Relaxed structures: Au(111) on Li3PO4(110) (lithiophosphate structure)

The metal film is strained to fit the substrate, and the learned potential PET-MAD placed it. DFT then relaxed the substrate's upper half and the film's two nearest planes, with the rest of the film rigid.

The substrate's slab alone (54 Li, 72 O and 18 P atoms), relaxed in r2SCAN+rVV10:
144
Lattice="0 4.8141 0 -23.934 0 0 0 0 31.8526" pbc="T T F"
O -16.653 0.496 5.542
O -8.675 0.496 5.542
O -0.697 0.496 5.542
Li -16.385 2.362 5.5
Li -8.407 2.362 5.5
Li -0.429 2.362 5.5
Li -22.844 4.763 5.764
Li -14.866 4.763 5.764
Li -6.888 4.763 5.764
O -22.595 2.904 5.896
O -14.617 2.904 5.896
O -6.638 2.904 5.896
O -19.037 0.528 6.429
O -11.059 0.528 6.429
O -3.081 0.528 6.429
Li -19.303 2.373 6.387
Li -11.325 2.373 6.387
Li -3.347 2.373 6.387
O -17.655 3.248 6.589
O -9.677 3.248 6.589
O -1.699 3.248 6.589
P -17.619 4.804 6.629
P -9.641 4.804 6.629
P -1.663 4.804 6.629
O -22.09 0.833 7.226
O -14.112 0.833 7.226
O -6.134 0.833 7.226
P -22.111 2.376 7.259
P -14.133 2.376 7.259
P -6.155 2.376 7.259
Li -20.424 0.008 7.633
Li -12.446 0.008 7.633
Li -4.468 0.008 7.633
O -20.682 2.889 7.559
O -12.704 2.889 7.559
O -4.726 2.889 7.559
O -17.099 0.432 8.03
O -9.121 0.432 8.03
O -1.143 0.432 8.03
Li -16.983 2.416 8.252
Li -9.005 2.416 8.252
Li -1.027 2.416 8.252
O -23.074 2.849 8.376
O -15.096 2.849 8.376
O -7.118 2.849 8.376
Li -23.239 0.006 8.583
Li -15.261 0.006 8.583
Li -7.283 0.006 8.583
Li -19.883 2.405 9.32
Li -11.905 2.405 9.32
Li -3.927 2.405 9.32
O -20.053 0.448 9.508
O -12.075 0.448 9.508
O -4.097 0.448 9.508
Li -18.162 4.809 9.596
Li -10.184 4.809 9.596
Li -2.206 4.809 9.596
O -18.017 2.87 9.834
O -10.039 2.87 9.834
O -2.061 2.87 9.834
Li -22.689 2.399 10.225
Li -14.711 2.399 10.225
Li -6.733 2.399 10.225
O -22.441 0.468 10.342
O -14.463 0.468 10.342
O -6.485 0.468 10.342
O -21.027 3.226 10.638
O -13.049 3.226 10.638
O -5.071 3.226 10.638
P -21.008 4.768 10.617
P -13.03 4.768 10.617
P -5.052 4.768 10.617
O -17.513 0.819 11.192
O -9.535 0.819 11.192
O -1.557 0.819 11.192
P -17.531 2.361 11.214
P -9.553 2.361 11.214
P -1.575 2.361 11.214
O -16.098 2.875 11.488
O -8.12 2.875 11.488
O -0.142 2.875 11.488
Li -23.828 4.806 11.605
Li -15.851 4.806 11.605
Li -7.872 4.806 11.605
O -20.524 0.462 11.998
O -12.546 0.462 11.998
O -4.568 0.462 11.998
Li -20.375 2.401 12.234
Li -12.397 2.401 12.234
Li -4.419 2.401 12.234
O -18.485 2.853 12.323
O -10.507 2.853 12.323
O -2.529 2.853 12.323
Li -18.655 4.811 12.51
Li -10.677 4.811 12.51
Li -2.699 4.811 12.51
Li -23.279 2.411 13.247
Li -15.301 2.411 13.247
Li -7.323 2.411 13.247
O -23.446 0.441 13.456
O -15.468 0.441 13.456
O -7.49 0.441 13.456
Li -21.557 0.005 13.577
Li -13.579 0.005 13.577
Li -5.601 0.005 13.577
O -21.44 2.837 13.796
O -13.463 2.837 13.796
O -5.484 2.837 13.796
Li -18.113 2.412 14.197
Li -10.136 2.412 14.197
Li -2.158 2.412 14.197
O -17.859 0.478 14.277
O -9.881 0.478 14.277
O -1.903 0.478 14.277
O -16.449 3.237 14.605
O -8.471 3.237 14.605
O -0.493 3.237 14.605
P -16.428 4.781 14.575
P -8.45 4.781 14.575
P -0.472 4.781 14.575
O -20.886 0.84 15.237
O -12.908 0.84 15.237
O -4.93 0.84 15.237
P -20.922 2.396 15.197
P -12.944 2.396 15.197
P -4.966 2.396 15.197
O -19.504 2.934 15.399
O -11.526 2.934 15.399
O -3.548 2.934 15.399
Li -19.237 4.778 15.45
Li -11.259 4.778 15.45
Li -3.281 4.778 15.45
O -23.921 0.491 15.937
O -15.943 0.491 15.937
O -7.965 0.491 15.937
Li -23.675 2.353 16.072
Li -15.697 2.353 16.072
Li -7.719 2.353 16.072
O -21.888 2.901 16.282
O -13.91 2.901 16.282
O -5.932 2.901 16.282
Li -22.15 4.766 16.332
Li -14.172 4.766 16.332
Li -6.194 4.766 16.332

The strained film alone (64 Au atoms), relaxed in r2SCAN+rVV10:
64
Lattice="0 4.8141 0 -23.934 0 0 0 0 31.8526" pbc="T T F"
Au -23.579 0.606 18.538
Au -20.587 0.606 18.538
Au -17.596 0.606 18.538
Au -14.604 0.606 18.538
Au -11.612 0.606 18.538
Au -8.621 0.606 18.538
Au -5.629 0.606 18.538
Au -2.637 0.606 18.538
Au -22.083 3.013 18.538
Au -19.092 3.013 18.538
Au -16.1 3.013 18.538
Au -13.108 3.013 18.538
Au -10.116 3.013 18.538
Au -7.125 3.013 18.538
Au -4.133 3.013 18.538
Au -1.141 3.013 18.538
Au -23.581 2.26 20.965
Au -20.59 2.26 20.965
Au -17.598 2.26 20.965
Au -14.606 2.26 20.965
Au -11.614 2.26 20.965
Au -8.622 2.26 20.965
Au -5.631 2.26 20.965
Au -2.639 2.26 20.965
Au -22.085 4.668 20.965
Au -19.094 4.668 20.965
Au -16.102 4.668 20.965
Au -13.11 4.668 20.965
Au -10.118 4.668 20.965
Au -7.126 4.668 20.965
Au -4.135 4.668 20.965
Au -1.143 4.668 20.965
Au -22.084 1.443 23.304
Au -19.092 1.443 23.304
Au -16.1 1.443 23.304
Au -13.108 1.443 23.304
Au -10.117 1.443 23.304
Au -7.125 1.443 23.304
Au -4.133 1.443 23.304
Au -1.141 1.443 23.304
Au -23.579 3.85 23.304
Au -20.588 3.85 23.304
Au -17.596 3.85 23.304
Au -14.604 3.85 23.304
Au -11.613 3.85 23.304
Au -8.621 3.85 23.304
Au -5.629 3.85 23.304
Au -2.637 3.85 23.304
Au -23.579 0.641 25.671
Au -20.588 0.641 25.671
Au -17.596 0.641 25.671
Au -14.604 0.641 25.671
Au -11.613 0.641 25.671
Au -8.621 0.641 25.671
Au -5.629 0.641 25.671
Au -2.637 0.641 25.671
Au -22.084 3.048 25.671
Au -19.092 3.048 25.671
Au -16.1 3.048 25.671
Au -13.108 3.048 25.671
Au -10.117 3.048 25.671
Au -7.125 3.048 25.671
Au -4.133 3.048 25.671
Au -1.141 3.048 25.671
